Relaxed crystal structures

Re3HSe4 (P-1), relaxed in r2SCAN+rVV10:
{"group": "P-1", "cell": {"a": 6.612, "b": 6.601, "c": 8.484, "alpha": 64.45, "beta": 75.68, "gamma": 86.03}, "sites": [["Re", "2i", 0.7442, 0.1121, 0.9594], ["Re", "2i", 0.9667, 0.7828, 0.9233], ["Re", "2i", 0.8664, 0.8109, 0.2339], ["Se", "2i", 0.5996, 0.694, 0.1208], ["Se", "2i", 0.0889, 0.4954, 0.2117], ["Se", "2i", 0.6603, 0.1317, 0.2596], ["Se", "2i", 0.1502, 0.9129, 0.3385], ["H", "2i", 0.7449, 0.6426, 0.4478]]}

AuRe3Se4 (P-1), relaxed in r2SCAN+rVV10:
{"group": "P-1", "cell": {"a": 6.65, "b": 6.564, "c": 8.545, "alpha": 67.07, "beta": 75.36, "gamma": 87.61}, "sites": [["Re", "2i", 0.748, 0.109, 0.961], ["Re", "2i", 0.965, 0.7777, 0.923], ["Re", "2i", 0.8622, 0.8196, 0.2291], ["Se", "2i", 0.5937, 0.6992, 0.1096], ["Se", "2i", 0.0835, 0.5043, 0.2117], ["Se", "2i", 0.6619, 0.1405, 0.2558], ["Se", "2i", 0.1465, 0.9312, 0.3305], ["Au", "2i", 0.6546, 0.5701, 0.5477]]}

Re3Se4F (P-1), relaxed in r2SCAN+rVV10:
{"group": "P-1", "cell": {"a": 6.627, "b": 6.607, "c": 8.49, "alpha": 64.47, "beta": 74.43, "gamma": 85.9}, "sites": [["Re", "2i", 0.747, 0.1118, 0.9612], ["Re", "2i", 0.9662, 0.7835, 0.9256], ["Re", "2i", 0.8603, 0.8111, 0.2383], ["Se", "2i", 0.5944, 0.6972, 0.1217], ["Se", "2i", 0.086, 0.4953, 0.2093], ["Se", "2i", 0.657, 0.1385, 0.2596], ["Se", "2i", 0.1473, 0.9158, 0.3367], ["F", "2i", 0.7145, 0.6134, 0.4848]]}

SrPt3Se4 (Pm-3n), relaxed in r2SCAN+rVV10:
{"group": "Pm-3n", "cell": {"a": 7.001}, "sites": [["Sr", "2a", 0, 0, 0], ["Pt", "6c", 0.25, 0, 0.5], ["Se", "8e", 0.25, 0.25, 0.25]]}

Re3HSe4 (C2/m), relaxed in r2SCAN+rVV10:
{"group": "C2/m", "cell": {"a": 10.167, "b": 10.447, "c": 6.585, "beta": 111.08}, "sites": [["Re", "4i", 0.0712, 0, 0.3004], ["Re", "8j", 0.1273, 0.1262, 0.9982], ["H", "4e", 0.25, 0.25, 0], ["Se", "4i", 0.195, 0, 0.7251], ["Se", "4i", 0.3151, 0, 0.2838], ["Se", "8j", 0.0696, 0.2414, 0.2894]]}

Re3HSe4 (Cmcm), relaxed in r2SCAN+rVV10:
{"group": "Cmcm", "cell": {"a": 10.442, "b": 10.176, "c": 12.268}, "sites": [["Re", "8f", 0, 0.1181, 0.4004], ["Re", "8g", 0.1248, 0.2466, 0.25], ["Re", "8g", 0.1276, 0.9914, 0.25], ["Se", "8f", 0, 0.8593, 0.3864], ["Se", "8f", 0, 0.3663, 0.3938], ["Se", "16h", 0.2416, 0.1199, 0.3949], ["H", "8g", 0.2459, 0.3724, 0.25]]}

Re3Se4F (C2/m), relaxed in r2SCAN+rVV10:
{"group": "C2/m", "cell": {"a": 10.893, "b": 11.082, "c": 6.603, "beta": 113.16}, "sites": [["Re", "4i", 0.0683, 0, 0.3019], ["Re", "8j", 0.119, 0.118, 0.0038], ["F", "4e", 0.25, 0.25, 0], ["Se", "4i", 0.1834, 0, 0.7325], ["Se", "4i", 0.2999, 0, 0.3012], ["Se", "8j", 0.0688, 0.2282, 0.2946]]}
